Relaxed crystal structures

Li2MgSi4Se2S2 (P-3m1), relaxed in r2SCAN+rVV10:
{"group": "P-3m1", "cell": {"a": 3.966, "c": 16.208}, "sites": [["Mg", "1a", 0, 0, 0], ["Se", "2d", "1/3", "2/3", 0.0855], ["Si", "2d", "1/3", "2/3", 0.2266], ["Si", "2d", "2/3", "1/3", 0.2723], ["S", "2d", "2/3", "1/3", 0.4049], ["Li", "2d", "1/3", "2/3", 0.4377]]}

Li2CaSi4S4 (P-3m1), relaxed in r2SCAN+rVV10:
{"group": "P-3m1", "cell": {"a": 3.986, "c": 16.197}, "sites": [["Ca", "1a", 0, 0, 0], ["S", "2d", "1/3", "2/3", 0.0941], ["Si", "2d", "1/3", "2/3", 0.2265], ["Si", "2d", "2/3", "1/3", 0.2723], ["S", "2d", "2/3", "1/3", 0.4051], ["Li", "2d", "1/3", "2/3", 0.4373]]}

Li2Ca5Si4S8 (P-3m1), relaxed in r2SCAN+rVV10:
{"group": "P-3m1", "cell": {"a": 3.995, "c": 29.341}, "sites": [["Ca", "1a", 0, 0, 0], ["S", "2d", "1/3", "2/3", 0.056], ["Ca", "2d", "2/3", "1/3", 0.112], ["S", "2c", 0, 0, 0.168], ["Ca", "2d", "1/3", "2/3", 0.2243], ["S", "2d", "2/3", "1/3", 0.276], ["Si", "2d", "2/3", "1/3", 0.349], ["Si", "2d", "1/3", "2/3", 0.3744], ["S", "2d", "1/3", "2/3", 0.4477], ["Li", "2d", "2/3", "1/3", 0.4654]]}

LiGaSi2SeS (P-3m1), relaxed in r2SCAN+rVV10:
{"group": "P-3m1", "cell": {"a": 3.86, "c": 19.256}, "sites": [["Se", "2d", "2/3", "1/3", 0.0846], ["Ga", "2d", "1/3", "2/3", 0.1424], ["Si", "2d", "1/3", "2/3", 0.2671], ["Si", "2d", "2/3", "1/3", 0.3078], ["S", "2d", "2/3", "1/3", 0.4191], ["Li", "2d", "1/3", "2/3", 0.4485]]}

Li2CaSi4S4 (P-3m1), relaxed in HSEsol:
{"group": "P-3m1", "cell": {"a": 3.971, "c": 16.122}, "sites": [["Ca", "1a", 0, 0, 0], ["S", "2d", "1/3", "2/3", 0.0938], ["Si", "2d", "1/3", "2/3", 0.2262], ["Si", "2d", "2/3", "1/3", 0.272], ["S", "2d", "2/3", "1/3", 0.4048], ["Li", "2d", "1/3", "2/3", 0.4368]]}

Na2Ca5Si4S8 (P-3m1), relaxed in r2SCAN+rVV10:
{"group": "P-3m1", "cell": {"a": 4.069, "c": 29.774}, "sites": [["Ca", "1a", 0, 0, 0], ["S", "2d", "1/3", "2/3", 0.0545], ["Ca", "2d", "2/3", "1/3", 0.1089], ["S", "2c", 0, 0, 0.1634], ["Ca", "2d", "1/3", "2/3", 0.2182], ["S", "2d", "2/3", "1/3", 0.2681], ["Si", "2d", "2/3", "1/3", 0.3402], ["Si", "2d", "1/3", "2/3", 0.3645], ["S", "2d", "1/3", "2/3", 0.4364], ["Na", "2d", "2/3", "1/3", 0.4668]]}

Li2Ca11Si4S14 (P-3m1), relaxed in r2SCAN+rVV10:
{"group": "P-3m1", "cell": {"a": 4.002, "c": 49.008}, "sites": [["Ca", "1a", 0, 0, 0], ["S", "2d", "1/3", "2/3", 0.0335], ["Ca", "2d", "2/3", "1/3", 0.067], ["S", "2c", 0, 0, 0.1004], ["Ca", "2d", "1/3", "2/3", 0.1339], ["S", "2d", "2/3", "1/3", 0.1674], ["Ca", "2c", 0, 0, 0.2009], ["S", "2d", "1/3", "2/3", 0.2344], ["Ca", "2d", "2/3", "1/3", 0.2678], ["S", "2c", 0, 0, 0.3013], ["Ca", "2d", "1/3", "2/3", 0.335], ["S", "2d", "2/3", "1/3", 0.3659], ["Si", "2d", "2/3", "1/3", 0.4096], ["Si", "2d", "1/3", "2/3", 0.4248], ["S", "2d", "1/3", "2/3", 0.4687], ["Li", "2d", "2/3", "1/3", 0.4791]]}

Li2Sr4Ca7Si4S14 (P-3m1), relaxed in r2SCAN+rVV10:
{"group": "P-3m1", "cell": {"a": 4.064, "c": 49.955}, "sites": [["Ca", "1a", 0, 0, 0], ["S", "2d", "1/3", "2/3", 0.0324], ["Sr", "2d", "2/3", "1/3", 0.0685], ["S", "2c", 0, 0, 0.1045], ["Ca", "2d", "1/3", "2/3", 0.1369], ["S", "2d", "2/3", "1/3", 0.1693], ["Sr", "2c", 0, 0, 0.2054], ["S", "2d", "1/3", "2/3", 0.2414], ["Ca", "2d", "2/3", "1/3", 0.2738], ["S", "2c", 0, 0, 0.3063], ["Ca", "2d", "1/3", "2/3", 0.339], ["S", "2d", "2/3", "1/3", 0.3687], ["Si", "2d", "2/3", "1/3", 0.4117], ["Si", "2d", "1/3", "2/3", 0.4264], ["S", "2d", "1/3", "2/3", 0.4695], ["Li", "2d", "2/3", "1/3", 0.4794]]}

Li2Sr5Ca10Si4S18 (R-3m), relaxed in r2SCAN+rVV10:
{"group": "R-3m", "cell": {"a": 4.065, "c": 189.812}, "sites": [["Sr", "3a", 0, 0, 0], ["S", "6c", 0, 0, 0.3428], ["Ca", "6c", 0, 0, 0.6847], ["S", "6c", 0, 0, 0.0265], ["Sr", "6c", 0, 0, 0.3694], ["S", "6c", 0, 0, 0.7122], ["Ca", "6c", 0, 0, 0.054], ["S", "6c", 0, 0, 0.3959], ["Sr", "6c", 0, 0, 0.7387], ["S", "6c", 0, 0, 0.0815], ["Ca", "6c", 0, 0, 0.4234], ["S", "6c", 0, 0, 0.7653], ["Ca", "6c", 0, 0, 0.1071], ["S", "6c", 0, 0, 0.449], ["Ca", "6c", 0, 0, 0.791], ["S", "6c", 0, 0, 0.1321], ["Si", "6c", 0, 0, 0.1434], ["Si", "6c", 0, 0, 0.814], ["S", "6c", 0, 0, 0.8253], ["Li", "6c", 0, 0, 0.1612]]}

Li2Sr5Ca10Si4S18 (P3m1), relaxed in r2SCAN+rVV10:
{"group": "P3m1", "cell": {"a": 4.073, "c": 63.094}, "sites": [["Ca", "1a", 0, 0, 0], ["S", "1b", "1/3", "2/3", 0.0236], ["Si", "1b", "1/3", "2/3", 0.0576], ["Si", "1c", "2/3", "1/3", 0.0687], ["S", "1c", "2/3", "1/3", 0.1028], ["Ca", "1a", 0, 0, 0.1262], ["S", "1b", "1/3", "2/3", 0.1521], ["Ca", "1c", "2/3", "1/3", 0.1778], ["S", "1a", 0, 0, 0.2034], ["Sr", "1b", "1/3", "2/3", 0.2319], ["S", "1c", "2/3", "1/3", 0.2604], ["Ca", "1a", 0, 0, 0.286], ["S", "1b", "1/3", "2/3", 0.3116], ["Sr", "1c", "2/3", "1/3", 0.3401], ["S", "1a", 0, 0, 0.3686], ["Ca", "1b", "1/3", "2/3", 0.3942], ["S", "1c", "2/3", "1/3", 0.4199], ["Ca", "1a", 0, 0, 0.4456], ["S", "1b", "1/3", "2/3", 0.4714], ["Li", "1c", "2/3", "1/3", 0.4844], ["Li", "1b", "1/3", "2/3", 0.5102], ["S", "1c", "2/3", "1/3", 0.5232], ["Ca", "1a", 0, 0, 0.5489], ["S", "1b", "1/3", "2/3", 0.5745], ["Sr", "1c", "2/3", "1/3", 0.603], ["S", "1a", 0, 0, 0.6316], ["Ca", "1b", "1/3", "2/3", 0.6572], ["S", "1c", "2/3", "1/3", 0.6827], ["Sr", "1a", 0, 0, 0.7113], ["S", "1b", "1/3", "2/3", 0.7398], ["Ca", "1c", "2/3", "1/3", 0.7654], ["S", "1a", 0, 0, 0.791], ["Sr", "1b", "1/3", "2/3", 0.8195], ["S", "1c", "2/3", "1/3", 0.848], ["Ca", "1a", 0, 0, 0.8738], ["S", "1b", "1/3", "2/3", 0.8972], ["Si", "1b", "1/3", "2/3", 0.9313], ["Si", "1c", "2/3", "1/3", 0.9424], ["S", "1c", "2/3", "1/3", 0.9764]]}
